Relaxed structures: P42/mnm SnO2(110) on Pmc21 ScAlN2(110) [wurtzite (10-10)]

3 cells of SnO2(110) on 2 of ScAlN2(110), with [1-10] along [1-10]; the film is strained by +2.6% and +0.9% in the plane and −0.8% along its normal. The learned potential PET-MAD placed the film on the substrate, for up to three pairs of terminations. DFT then relaxed up to 6 Å on each side of the interface, with the rest of the substrate held and the rest of the film rigid, and the same atoms of each slab alone.

The interface (28 Al, 56 N, 72 O, 28 Sc and 36 Sn atoms), relaxed in r2SCAN+rVV10:
220
Lattice="0 6.7844 0 -9.8678 0 0 0 0 51.84" pbc="T T F"
Sc -7.352 4.677 6.516
Sc -2.418 4.677 6.516
N -5.464 1.122 6.633
N -0.53 1.122 6.633
N -5.371 4.73 6.675
N -0.437 4.73 6.675
Al -7.2 1.223 6.997
Al -2.266 1.223 6.997
N -7.933 6.409 7.448
N -2.999 6.409 7.448
Sc -4.944 2.88 7.505
Sc -0.011 2.88 7.505
Al -9.832 6.357 7.481
Al -4.899 6.357 7.481
N -7.704 2.896 7.61
N -2.77 2.896 7.61
N -5.261 6.376 9.444
N -0.327 6.376 9.444
N -5.431 2.754 9.534
N -0.498 2.754 9.534
Al -7.301 2.873 9.527
Al -2.368 2.873 9.527
Sc -7.413 6.293 9.475
Sc -2.479 6.293 9.475
N -7.898 1.298 10.338
N -2.964 1.298 10.338
Al -9.79 1.21 10.408
Al -4.856 1.21 10.408
N -7.71 4.477 10.495
Sc -4.944 4.517 10.45
N -2.776 4.477 10.495
Sc -0.01 4.517 10.45
Sc -7.404 1.184 12.335
N -5.242 1.225 12.312
Sc -2.47 1.184 12.335
N -0.308 1.225 12.312
N -5.431 4.391 12.439
N -0.497 4.391 12.439
Al -7.309 4.495 12.381
Al -2.375 4.495 12.381
N -7.898 2.951 13.248
N -2.964 2.951 13.248
Al -9.776 2.847 13.306
Al -4.842 2.847 13.306
N -7.709 6.117 13.375
N -2.775 6.117 13.375
Sc -4.937 6.158 13.351
Sc -0.003 6.158 13.351
Sc -7.404 2.81 15.232
Sc -2.47 2.81 15.232
N -5.242 2.852 15.208
N -0.308 2.852 15.208
N -5.431 6.018 15.335
N -0.497 6.018 15.335
Al -7.309 6.121 15.277
Al -2.375 6.121 15.277
N -7.898 4.577 16.144
N -2.964 4.577 16.144
Sc -4.937 1 16.248
Sc -0.003 1 16.248
Al -9.776 4.473 16.203
Al -4.842 4.473 16.203
N -7.709 0.959 16.271
N -2.775 0.959 16.271
Sc -7.404 4.436 18.128
Sc -2.47 4.436 18.128
N -5.242 4.478 18.105
N -0.308 4.478 18.105
N -5.431 0.86 18.232
N -0.497 0.86 18.232
Al -7.309 0.963 18.173
Al -2.375 0.963 18.173
N -7.898 6.203 19.041
N -2.964 6.203 19.041
Sc -4.937 2.627 19.144
Sc -0.003 2.627 19.144
Al -9.776 6.1 19.099
Al -4.842 6.1 19.099
N -7.709 2.585 19.168
N -2.775 2.585 19.168
Al -7.309 2.537 20.988
Sc -7.429 6.09 21.035
N -5.214 6.136 20.989
N -0.372 6.158 20.995
N -5.431 2.501 21.099
Al -2.363 2.614 21.076
N -0.496 2.588 21.129
Sc -2.526 6.117 21.146
N -7.779 4.133 21.749
N -7.909 1.081 21.939
Sc -4.941 4.291 21.935
Al -9.778 1.03 21.972
Al -4.892 0.977 21.983
N -2.989 1.142 22.029
Sc -9.835 4.405 22.045
N -2.761 4.126 22.199
Al -7.508 4.325 23.608
N -8.757 5.615 23.727
N -5.509 1.001 23.795
N -5.706 4.468 23.788
N -0.265 1.238 23.862
Sc -7.733 0.664 23.968
Sc -2.51 1.295 24.032
Al -2.67 4.214 24.159
N -2.696 6.064 24.267
Al -5.561 2.728 24.558
Sc -4.75 6.062 24.713
Sc -0.567 5.945 24.786
Al -9.571 2.551 25.032
N -7.68 2.961 24.952
N -3.854 3.155 25.204
N -1.042 3.805 25.151
O -7.58 0.252 26.152
O -1.009 0.334 26.333
O -4.254 0.37 26.319
O -9.307 2.351 27.026
O -5.865 4.971 27.04
Sn -7.54 3.658 27.111
O -9.192 4.983 27.214
O -5.926 2.349 27.254
Sn -4.188 3.539 27.254
Sn -1.064 3.738 27.326
Sn -9.175 0.266 27.495
Sn -5.953 0.278 27.458
O -2.68 5.002 27.472
Sn -2.641 0.271 27.584
O -2.55 2.316 27.645
O -7.561 0.299 28.734
O -0.923 0.21 28.78
O -4.343 0.257 28.777
O -7.573 3.658 29.275
O -4.307 3.659 29.359
O -0.939 3.703 29.387
O -9.197 1.594 30.713
O -5.931 1.588 30.738
O -2.625 1.58 30.715
Sn -9.188 3.672 30.682
Sn -5.93 3.659 30.656
Sn -2.635 3.657 30.672
O -9.182 5.743 30.741
O -5.94 5.732 30.722
O -2.632 5.735 30.716
Sn -7.561 0.277 30.757
Sn -4.284 0.263 30.76
Sn -0.976 0.265 30.764
O -7.562 3.662 31.994
O -4.273 3.662 31.994
O -0.983 3.662 31.994
O -7.562 0.267 32.752
O -4.273 0.267 32.752
O -0.984 0.267 32.752
Sn -9.206 0.269 34.04
Sn -5.917 0.269 34.04
Sn -2.628 0.269 34.04
O -9.205 2.347 34.041
O -5.916 2.347 34.041
O -2.627 2.347 34.041
Sn -7.561 3.661 34.04
Sn -4.271 3.661 34.04
Sn -0.982 3.661 34.04
O -9.205 4.975 34.039
O -5.916 4.975 34.039
O -2.627 4.975 34.039
O -7.562 0.27 35.328
O -4.273 0.27 35.328
O -0.983 0.27 35.328
O -7.562 3.659 36.087
O -4.273 3.659 36.087
O -0.984 3.659 36.087
Sn -7.561 0.269 37.374
Sn -4.271 0.269 37.374
Sn -0.982 0.269 37.374
O -9.205 1.583 37.373
O -5.916 1.583 37.373
O -2.627 1.583 37.373
Sn -9.206 3.661 37.374
Sn -5.917 3.661 37.374
Sn -2.628 3.661 37.374
O -9.205 5.739 37.376
O -5.916 5.739 37.376
O -2.627 5.739 37.376
O -7.562 3.662 38.662
O -4.273 3.662 38.662
O -0.983 3.662 38.662
O -7.562 0.267 39.42
O -4.273 0.267 39.42
O -0.984 0.267 39.42
Sn -9.207 0.266 40.657
Sn -5.918 0.266 40.657
Sn -2.629 0.266 40.657
O -9.207 2.334 40.692
O -5.918 2.334 40.692
O -2.629 2.334 40.692
Sn -7.563 3.658 40.738
Sn -4.274 3.658 40.738
Sn -0.984 3.658 40.738
O -9.207 4.983 40.696
O -5.918 4.983 40.696
O -2.629 4.983 40.696
O -7.562 0.267 41.959
O -4.273 0.267 41.959
O -0.984 0.267 41.959
O -7.561 3.657 42.773
O -4.271 3.657 42.773
O -0.982 3.657 42.773
Sn -7.565 0.264 43.951
Sn -4.276 0.264 43.951
Sn -0.987 0.264 43.951
O -9.209 1.513 44.201
O -5.92 1.513 44.201
O -2.631 1.513 44.201
Sn -9.208 3.657 44.208
Sn -5.919 3.657 44.208
Sn -2.63 3.657 44.208
O -9.209 5.798 44.197
O -5.919 5.798 44.197
O -2.63 5.798 44.197
O -7.564 3.66 45.345
O -4.275 3.66 45.345
O -0.985 3.66 45.345

The strained slab of P42/mnm SnO2(110) alone (72 O and 36 Sn atoms), relaxed in r2SCAN+rVV10:
108
Lattice="0 6.7844 0 -9.8678 0 0 0 0 33.6" pbc="T T F"
O -7.564 0.269 7.164
O -4.275 0.269 7.164
O -0.986 0.269 7.165
Sn -9.209 0.269 8.301
Sn -5.919 0.269 8.301
Sn -2.631 0.269 8.301
O -9.208 2.409 8.326
O -5.919 2.409 8.326
O -2.63 2.409 8.326
O -9.208 4.913 8.326
O -5.919 4.913 8.326
O -2.63 4.913 8.326
Sn -7.564 3.661 8.562
Sn -4.274 3.661 8.562
Sn -0.985 3.661 8.562
O -7.563 0.27 9.741
O -4.275 0.27 9.741
O -0.985 0.27 9.74
O -7.563 3.662 10.545
O -4.274 3.662 10.545
O -0.985 3.662 10.545
Sn -7.563 0.27 11.768
Sn -4.273 0.27 11.768
Sn -0.984 0.27 11.768
O -9.207 1.598 11.815
O -5.918 1.598 11.815
O -2.629 1.598 11.815
O -9.207 5.727 11.814
O -5.918 5.727 11.814
O -2.629 5.727 11.814
Sn -9.208 3.663 11.851
Sn -5.919 3.663 11.851
Sn -2.629 3.663 11.851
O -7.563 3.665 13.087
O -4.274 3.665 13.087
O -0.985 3.665 13.087
O -7.563 0.27 13.845
O -4.274 0.27 13.845
O -0.985 0.27 13.845
Sn -9.208 0.271 15.133
Sn -5.918 0.271 15.133
Sn -2.629 0.271 15.133
O -9.207 2.349 15.134
O -5.917 2.349 15.134
O -2.628 2.349 15.134
Sn -7.562 3.664 15.133
Sn -4.273 3.664 15.133
Sn -0.983 3.664 15.133
O -9.206 4.978 15.132
O -5.917 4.978 15.132
O -2.628 4.978 15.132
O -7.563 0.273 16.421
O -4.274 0.273 16.421
O -0.985 0.273 16.421
O -7.563 3.662 17.18
O -4.274 3.662 17.18
O -0.985 3.662 17.18
Sn -7.562 0.271 18.467
Sn -4.273 0.271 18.467
Sn -0.983 0.271 18.467
O -9.206 1.586 18.466
O -5.917 1.586 18.466
O -2.628 1.586 18.466
Sn -9.208 3.663 18.467
Sn -5.918 3.663 18.467
Sn -2.629 3.663 18.467
O -9.207 5.742 18.468
O -5.917 5.742 18.468
O -2.628 5.742 18.468
O -7.563 3.665 19.755
O -4.274 3.665 19.755
O -0.985 3.665 19.755
O -7.563 0.27 20.514
O -4.274 0.27 20.514
O -0.985 0.27 20.514
Sn -9.208 0.269 21.75
Sn -5.919 0.269 21.75
Sn -2.63 0.269 21.75
O -9.209 2.337 21.785
O -5.919 2.337 21.785
O -2.63 2.337 21.785
Sn -7.564 3.661 21.831
Sn -4.275 3.661 21.831
Sn -0.986 3.661 21.831
O -9.209 4.986 21.789
O -5.919 4.986 21.789
O -2.63 4.986 21.789
O -7.564 0.27 23.052
O -4.274 0.27 23.052
O -0.985 0.27 23.052
O -7.562 3.659 23.865
O -4.273 3.659 23.865
O -0.983 3.659 23.865
Sn -7.566 0.267 25.044
Sn -4.277 0.267 25.044
Sn -0.988 0.267 25.044
O -9.211 1.516 25.294
O -5.921 1.516 25.294
O -2.632 1.516 25.294
Sn -9.209 3.659 25.3
Sn -5.92 3.659 25.3
Sn -2.631 3.659 25.3
O -9.21 5.801 25.29
O -5.92 5.801 25.29
O -2.631 5.801 25.29
O -7.565 3.663 26.438
O -4.276 3.663 26.438
O -0.987 3.663 26.438
